Relaxed structures from a DFT study of Ti(CH3)2Cp adsorbed on Si-terminated C49-TiSi2(021) (axes a < c < b)

They can include metastable forms and reference structures, such as a clean host or a free molecule. Learned potentials proposed many of the starting structures, and made any amorphous part.

A slab (C7H11Si60Ti31), relaxed in rev-vdW-DF2 with the first 50 atoms held:
109
Lattice="11.7086 0 0 -1.6479 11.592 0 0 0 27.5" pbc="T T F"
Si 1.822 2.099 6
Si 10.859 4.418 6
Si 8.188 6.736 6
Si 5.517 9.055 6
Si 2.845 11.373 6
Si 8.806 2.053 6.371
Si 6.135 4.371 6.371
Si 3.464 6.689 6.371
Si 0.793 9.008 6.371
Si 9.83 11.326 6.371
Ti 7.108 0.096 7.026
Ti 4.437 2.414 7.026
Ti 1.766 4.732 7.026
Ti -0.906 7.051 7.026
Ti 8.132 9.369 7.026
Ti 11.299 2.226 7.299
Ti 8.627 4.544 7.299
Ti 5.956 6.863 7.299
Ti 3.285 9.181 7.299
Ti 0.614 11.499 7.299
Si 9.6 0.269 7.954
Si 6.929 2.587 7.954
Si 4.258 4.906 7.954
Si 1.586 7.224 7.954
Si -1.085 9.543 7.954
Si 4.876 0.222 8.325
Si 2.205 2.541 8.325
Si -0.466 4.859 8.325
Si 8.571 7.177 8.325
Si 5.9 9.496 8.325
Si 0.732 0.844 9.162
Si 9.77 3.162 9.162
Si 7.098 5.481 9.162
Si 4.427 7.799 9.162
Si 1.756 10.117 9.162
Si 7.717 0.797 9.533
Si 5.045 3.115 9.533
Si 2.374 5.434 9.533
Si -0.297 7.752 9.533
Si 8.74 10.07 9.533
Ti 3.347 1.158 10.188
Ti 0.676 3.477 10.188
Ti 9.713 5.795 10.188
Ti 7.042 8.114 10.188
Ti 4.371 10.432 10.188
Ti 10.209 0.97 10.46
Ti 7.538 3.289 10.46
Ti 4.866 5.607 10.46
Ti 2.195 7.926 10.46
Ti -0.476 10.244 10.46
Si 5.846 1.345 11.144
Si 3.175 3.659 11.124
Si 0.498 5.972 11.134
Si 9.54 8.289 11.134
Si 6.867 10.607 11.127
Si 1.154 1.324 11.511
Si 10.178 3.635 11.519
Si 7.51 5.955 11.521
Si 4.84 8.28 11.511
Si 2.171 10.596 11.513
Si 6.045 4.26 12.338
Si 3.369 6.583 12.316
Si 0.7 8.904 12.327
Si 9.746 11.222 12.324
Si 8.697 1.951 12.367
Si 3.917 1.835 12.8
Si 1.268 4.143 12.797
Si 10.292 6.46 12.816
Si 7.621 8.775 12.8
Si 4.95 11.097 12.816
Ti 11.274 2.176 13.337
Ti 8.587 4.507 13.347
Ti 5.906 6.818 13.325
Ti 3.237 9.126 13.334
Ti 0.564 11.448 13.332
Ti 6.443 2.072 13.622
Ti 3.809 4.361 13.576
Ti 1.123 6.683 13.603
Ti 10.147 9.001 13.61
Ti 7.491 11.306 13.567
Si 4.771 0.139 14.326
Si -0.522 4.738 14.327
Si 8.467 7.077 14.337
Si 2.132 2.466 14.363
Si 5.834 9.399 14.354
Si 3.544 6.776 14.631
Si 0.868 9.102 14.641
Si 9.913 11.415 14.643
Si 8.979 2.115 14.704
Si 6.166 4.461 14.799
H 6.961 0.053 16.405
Ti 7.552 3.082 16.549
H 9.278 5.096 16.459
H 6.436 6.21 16.526
C 6.189 5.147 16.666
H 5.167 5.048 17.059
C 7.031 0.832 17.159
H 4.955 1.651 17.221
C 9.17 4.313 17.233
H 10.113 3.743 17.274
H 6.888 4.837 17.48
C 5.977 1.667 17.597
H 9.195 0.758 17.725
C 8.213 1.207 17.854
H 9.024 4.813 18.205
C 6.501 2.548 18.585
C 7.882 2.262 18.744
H 5.941 3.31 19.121
H 8.565 2.761 19.425

A slab (C7H11Si60Ti31), relaxed in rev-vdW-DF2 with the first 50 atoms held:
109
Lattice="11.7086 0 0 -1.6479 11.592 0 0 0 27.5" pbc="T T F"
Si 1.822 2.099 6
Si 10.859 4.418 6
Si 8.188 6.736 6
Si 5.517 9.055 6
Si 2.845 11.373 6
Si 8.806 2.053 6.371
Si 6.135 4.371 6.371
Si 3.464 6.689 6.371
Si 0.793 9.008 6.371
Si 9.83 11.326 6.371
Ti 7.108 0.096 7.026
Ti 4.437 2.414 7.026
Ti 1.766 4.732 7.026
Ti -0.906 7.051 7.026
Ti 8.132 9.369 7.026
Ti 11.299 2.226 7.299
Ti 8.627 4.544 7.299
Ti 5.956 6.863 7.299
Ti 3.285 9.181 7.299
Ti 0.614 11.499 7.299
Si 9.6 0.269 7.954
Si 6.929 2.587 7.954
Si 4.258 4.906 7.954
Si 1.586 7.224 7.954
Si -1.085 9.543 7.954
Si 4.876 0.222 8.325
Si 2.205 2.541 8.325
Si -0.466 4.859 8.325
Si 8.571 7.177 8.325
Si 5.9 9.496 8.325
Si 0.732 0.844 9.162
Si 9.77 3.162 9.162
Si 7.098 5.481 9.162
Si 4.427 7.799 9.162
Si 1.756 10.117 9.162
Si 7.717 0.797 9.533
Si 5.045 3.115 9.533
Si 2.374 5.434 9.533
Si -0.297 7.752 9.533
Si 8.74 10.07 9.533
Ti 3.347 1.158 10.188
Ti 0.676 3.477 10.188
Ti 9.713 5.795 10.188
Ti 7.042 8.114 10.188
Ti 4.371 10.432 10.188
Ti 10.209 0.97 10.46
Ti 7.538 3.289 10.46
Ti 4.866 5.607 10.46
Ti 2.195 7.926 10.46
Ti -0.476 10.244 10.46
Si 5.849 1.333 11.12
Si 3.175 3.658 11.135
Si 0.496 5.982 11.126
Si 9.538 8.293 11.134
Si 6.87 10.607 11.125
Si 1.11 1.284 11.499
Si 10.174 3.638 11.505
Si 7.513 5.958 11.515
Si 4.843 8.277 11.514
Si 2.168 10.583 11.505
Si 8.7 1.933 12.3
Si 6.041 4.263 12.326
Si 3.371 6.579 12.325
Si 0.69 8.888 12.315
Si 9.748 11.231 12.41
Si 3.959 1.81 12.788
Si 1.238 4.181 12.786
Si 10.281 6.46 12.812
Si 7.617 8.777 12.792
Si 4.956 11.084 12.788
Ti 11.222 2.197 13.343
Ti 8.584 4.476 13.337
Ti 5.906 6.806 13.337
Ti 3.228 9.127 13.333
Ti 0.591 11.425 13.332
Ti 6.457 2.037 13.594
Ti 3.802 4.366 13.602
Ti 1.112 6.687 13.607
Ti 10.14 9.007 13.601
Ti 7.483 11.304 13.58
Si 2.014 2.346 14.207
Si 4.828 0.091 14.324
Si -0.57 4.774 14.353
Si 8.484 7.089 14.36
Si 5.821 9.404 14.357
Si 8.867 2.105 14.607
Si 6.248 4.467 14.639
Si 3.54 6.799 14.637
Si 0.85 9.098 14.631
Si 9.879 11.414 14.797
H 3.839 3.461 15.663
C 2.748 3.213 15.806
H 2.211 4.125 16.098
Ti 1.072 1.361 16.426
H 3.516 0.078 16.563
H 2.877 2.555 16.706
H 10.279 3.122 16.675
H 0.459 10.714 17.085
C 2.616 0.103 17.196
H 9.927 0.492 17.221
C 10.908 2.506 17.312
C 10.733 1.122 17.59
C 0.333 2.961 18.03
H 0.726 3.975 18.017
H 2.917 0.208 18.248
C 0.054 0.733 18.486
C 0.859 1.867 18.759
H -1.427 11.32 18.866
H 1.74 1.887 19.395

A slab (C7H11Si60Ti31), relaxed in rev-vdW-DF2 with the first 50 atoms held:
109
Lattice="11.7086 0 0 -1.6479 11.592 0 0 0 27.5" pbc="T T F"
Si 1.822 2.099 6
Si 10.859 4.418 6
Si 8.188 6.736 6
Si 5.517 9.055 6
Si 2.845 11.373 6
Si 8.806 2.053 6.371
Si 6.135 4.371 6.371
Si 3.464 6.689 6.371
Si 0.793 9.008 6.371
Si 9.83 11.326 6.371
Ti 7.108 0.096 7.026
Ti 4.437 2.414 7.026
Ti 1.766 4.732 7.026
Ti -0.906 7.051 7.026
Ti 8.132 9.369 7.026
Ti 11.299 2.226 7.299
Ti 8.627 4.544 7.299
Ti 5.956 6.863 7.299
Ti 3.285 9.181 7.299
Ti 0.614 11.499 7.299
Si 9.6 0.269 7.954
Si 6.929 2.587 7.954
Si 4.258 4.906 7.954
Si 1.586 7.224 7.954
Si -1.085 9.543 7.954
Si 4.876 0.222 8.325
Si 2.205 2.541 8.325
Si -0.466 4.859 8.325
Si 8.571 7.177 8.325
Si 5.9 9.496 8.325
Si 0.732 0.844 9.162
Si 9.77 3.162 9.162
Si 7.098 5.481 9.162
Si 4.427 7.799 9.162
Si 1.756 10.117 9.162
Si 7.717 0.797 9.533
Si 5.045 3.115 9.533
Si 2.374 5.434 9.533
Si -0.297 7.752 9.533
Si 8.74 10.07 9.533
Ti 3.347 1.158 10.188
Ti 0.676 3.477 10.188
Ti 9.713 5.795 10.188
Ti 7.042 8.114 10.188
Ti 4.371 10.432 10.188
Ti 10.209 0.97 10.46
Ti 7.538 3.289 10.46
Ti 4.866 5.607 10.46
Ti 2.195 7.926 10.46
Ti -0.476 10.244 10.46
Si 5.839 1.34 11.127
Si 3.169 3.651 11.13
Si 0.506 5.968 11.124
Si 9.544 8.3 11.135
Si 6.862 10.62 11.14
Si 1.142 1.316 11.509
Si 10.181 3.626 11.503
Si 7.475 5.921 11.484
Si 4.815 8.249 11.495
Si 2.157 10.59 11.501
Si 8.708 1.925 12.309
Si 6.025 4.241 12.316
Si 3.349 6.566 12.315
Si 0.679 8.897 12.323
Si 9.729 11.205 12.317
Si 3.919 1.825 12.803
Si 1.252 4.133 12.804
Si 10.326 6.451 12.784
Si 7.625 8.815 12.823
Si 4.933 11.121 12.817
Ti 11.25 2.167 13.337
Ti 8.578 4.479 13.309
Ti 5.901 6.806 13.343
Ti 3.209 9.128 13.312
Ti 0.568 11.443 13.33
Ti 6.461 2.037 13.603
Ti 3.791 4.37 13.607
Ti 1.118 6.681 13.593
Ti 10.145 9.003 13.619
Ti 7.497 11.328 13.618
Si 8.401 6.956 14.243
Si 5.668 9.312 14.273
Si 4.768 0.132 14.361
Si 2.126 2.446 14.367
Si -0.544 4.738 14.353
Si 8.879 2.204 14.608
Si 6.219 4.437 14.632
Si 3.537 6.795 14.628
Si 0.91 9.099 14.634
Si 9.953 11.445 14.618
H 10.181 8.481 15.668
C 9.415 7.656 15.765
H 10.031 6.766 16.001
Ti 7.232 8.772 16.16
H 9.153 0.264 16.285
H 6.975 6.024 16.526
H 8.939 7.857 16.762
H 5.465 6.889 16.873
H 5.066 10.878 16.855
C 7.301 11.01 16.939
C 6.558 6.907 17.039
C 6.008 10.501 17.248
C 8.259 10.285 17.687
H 9.337 10.435 17.655
H 6.739 6.798 18.119
C 6.178 9.448 18.178
C 7.567 9.314 18.451
H 5.386 8.834 18.598
H 8.017 8.582 19.117

A slab (C7H11Si60Ti31), relaxed in rev-vdW-DF2 with the first 50 atoms held:
109
Lattice="11.7086 0 0 -1.6479 11.592 0 0 0 27.5" pbc="T T F"
Si 1.822 2.099 6
Si 10.859 4.418 6
Si 8.188 6.736 6
Si 5.517 9.055 6
Si 2.845 11.373 6
Si 8.806 2.053 6.371
Si 6.135 4.371 6.371
Si 3.464 6.689 6.371
Si 0.793 9.008 6.371
Si 9.83 11.326 6.371
Ti 7.108 0.096 7.026
Ti 4.437 2.414 7.026
Ti 1.766 4.732 7.026
Ti -0.906 7.051 7.026
Ti 8.132 9.369 7.026
Ti 11.299 2.226 7.299
Ti 8.627 4.544 7.299
Ti 5.956 6.863 7.299
Ti 3.285 9.181 7.299
Ti 0.614 11.499 7.299
Si 9.6 0.269 7.954
Si 6.929 2.587 7.954
Si 4.258 4.906 7.954
Si 1.586 7.224 7.954
Si -1.085 9.543 7.954
Si 4.876 0.222 8.325
Si 2.205 2.541 8.325
Si -0.466 4.859 8.325
Si 8.571 7.177 8.325
Si 5.9 9.496 8.325
Si 0.732 0.844 9.162
Si 9.77 3.162 9.162
Si 7.098 5.481 9.162
Si 4.427 7.799 9.162
Si 1.756 10.117 9.162
Si 7.717 0.797 9.533
Si 5.045 3.115 9.533
Si 2.374 5.434 9.533
Si -0.297 7.752 9.533
Si 8.74 10.07 9.533
Ti 3.347 1.158 10.188
Ti 0.676 3.477 10.188
Ti 9.713 5.795 10.188
Ti 7.042 8.114 10.188
Ti 4.371 10.432 10.188
Ti 10.209 0.97 10.46
Ti 7.538 3.289 10.46
Ti 4.866 5.607 10.46
Ti 2.195 7.926 10.46
Ti -0.476 10.244 10.46
Si 3.168 3.659 11.13
Si 0.495 5.975 11.136
Si 9.538 8.287 11.133
Si 6.872 10.614 11.129
Si 5.852 1.341 11.17
Si 1.146 1.319 11.499
Si 10.166 3.631 11.511
Si 7.506 5.934 11.509
Si 4.838 8.278 11.494
Si 2.154 10.578 11.506
Si 8.684 1.945 12.336
Si 6.042 4.204 12.341
Si 3.367 6.581 12.32
Si 0.685 8.882 12.317
Si 9.731 11.216 12.314
Si 3.914 1.856 12.839
Si 1.247 4.15 12.807
Si 10.284 6.456 12.818
Si 7.628 8.788 12.799
Si 4.986 11.092 12.825
Ti 11.273 2.175 13.299
Ti 5.905 6.847 13.292
Ti 3.244 9.103 13.316
Ti 0.541 11.446 13.321
Ti 8.586 4.489 13.366
Ti 3.781 4.389 13.594
Ti 1.115 6.675 13.611
Ti 10.149 9.007 13.603
Ti 7.488 11.356 13.594
Ti 6.497 2.018 13.767
Si 3.014 11.56 14.167
Si 8.465 7.088 14.348
Si 2.104 2.479 14.374
Si -0.558 4.749 14.359
Si 5.86 9.396 14.371
Si 6.226 4.625 14.623
Si 3.547 6.799 14.64
Si 0.862 9.08 14.632
Si 9.908 11.424 14.629
Si 8.988 2.154 14.758
H 5.924 1.115 15.537
C 6.211 1.789 16.421
Ti 7.495 3.478 16.424
H 10.529 1.874 16.472
C 9.573 2.374 16.688
H 6.498 6.446 16.742
H 5.226 1.974 16.875
H 6.762 1.055 17.042
H 9.867 3.369 17.065
C 6.763 5.582 17.348
H 9.091 1.775 17.48
H 4.814 4.509 17.588
H 8.957 5.869 17.643
C 5.872 4.582 17.828
C 8.056 5.296 17.854
C 6.612 3.685 18.636
C 7.959 4.13 18.661
H 6.219 2.807 19.143
H 8.775 3.657 19.2

A slab (C7H11Si60Ti31), relaxed in rev-vdW-DF2 with the first 50 atoms held:
109
Lattice="11.7086 0 0 -1.6479 11.592 0 0 0 27.5" pbc="T T F"
Si 1.822 2.099 6
Si 10.859 4.418 6
Si 8.188 6.736 6
Si 5.517 9.055 6
Si 2.845 11.373 6
Si 8.806 2.053 6.371
Si 6.135 4.371 6.371
Si 3.464 6.689 6.371
Si 0.793 9.008 6.371
Si 9.83 11.326 6.371
Ti 7.108 0.096 7.026
Ti 4.437 2.414 7.026
Ti 1.766 4.732 7.026
Ti -0.906 7.051 7.026
Ti 8.132 9.369 7.026
Ti 11.299 2.226 7.299
Ti 8.627 4.544 7.299
Ti 5.956 6.863 7.299
Ti 3.285 9.181 7.299
Ti 0.614 11.499 7.299
Si 9.6 0.269 7.954
Si 6.929 2.587 7.954
Si 4.258 4.906 7.954
Si 1.586 7.224 7.954
Si -1.085 9.543 7.954
Si 4.876 0.222 8.325
Si 2.205 2.541 8.325
Si -0.466 4.859 8.325
Si 8.571 7.177 8.325
Si 5.9 9.496 8.325
Si 0.732 0.844 9.162
Si 9.77 3.162 9.162
Si 7.098 5.481 9.162
Si 4.427 7.799 9.162
Si 1.756 10.117 9.162
Si 7.717 0.797 9.533
Si 5.045 3.115 9.533
Si 2.374 5.434 9.533
Si -0.297 7.752 9.533
Si 8.74 10.07 9.533
Ti 3.347 1.158 10.188
Ti 0.676 3.477 10.188
Ti 9.713 5.795 10.188
Ti 7.042 8.114 10.188
Ti 4.371 10.432 10.188
Ti 10.209 0.97 10.46
Ti 7.538 3.289 10.46
Ti 4.866 5.607 10.46
Ti 2.195 7.926 10.46
Ti -0.476 10.244 10.46
Si 5.849 1.339 11.143
Si 3.168 3.656 11.136
Si 0.5 5.974 11.137
Si 9.539 8.288 11.133
Si 6.868 10.616 11.125
Si 1.15 1.323 11.512
Si 10.177 3.634 11.518
Si 7.512 5.947 11.517
Si 4.841 8.284 11.507
Si 2.171 10.597 11.512
Si 8.708 1.954 12.342
Si 3.372 6.586 12.326
Si 0.701 8.899 12.326
Si 9.736 11.219 12.315
Si 6.054 4.24 12.361
Si 3.922 1.827 12.817
Si 1.248 4.145 12.816
Si 10.298 6.455 12.815
Si 7.617 8.804 12.787
Si 4.959 11.097 12.806
Ti 11.261 2.174 13.33
Ti 5.91 6.837 13.314
Ti 3.238 9.124 13.327
Ti 0.565 11.444 13.331
Ti 8.595 4.497 13.364
Ti 6.483 2.022 13.62
Ti 3.787 4.371 13.595
Ti 1.12 6.679 13.616
Ti 10.152 9.01 13.6
Ti 7.477 11.354 13.577
Si 4.789 0.102 14.326
Si 8.461 7.102 14.298
Si 2.124 2.461 14.367
Si -0.557 4.747 14.366
Si 5.841 9.415 14.363
Si 3.551 6.792 14.643
Si 0.875 9.098 14.64
Si 9.91 11.428 14.627
Si 6.202 4.542 14.688
Si 8.896 2.14 14.805
H 6.194 1.256 16.559
Ti 7.552 3.559 16.596
H 9.62 0.914 16.717
C 9.427 1.996 16.731
H 6.709 6.55 16.683
H 9.346 6.007 16.855
H 10.364 2.526 16.954
C 6.173 2.089 17.282
H 5.15 2.501 17.286
C 7.162 5.79 17.316
C 8.556 5.525 17.426
H 8.741 2.102 17.604
C 6.485 4.949 18.238
H 6.39 1.695 18.288
C 8.729 4.533 18.424
H 5.407 4.889 18.369
H 9.681 4.115 18.744
C 7.451 4.175 18.923
H 7.247 3.426 19.683
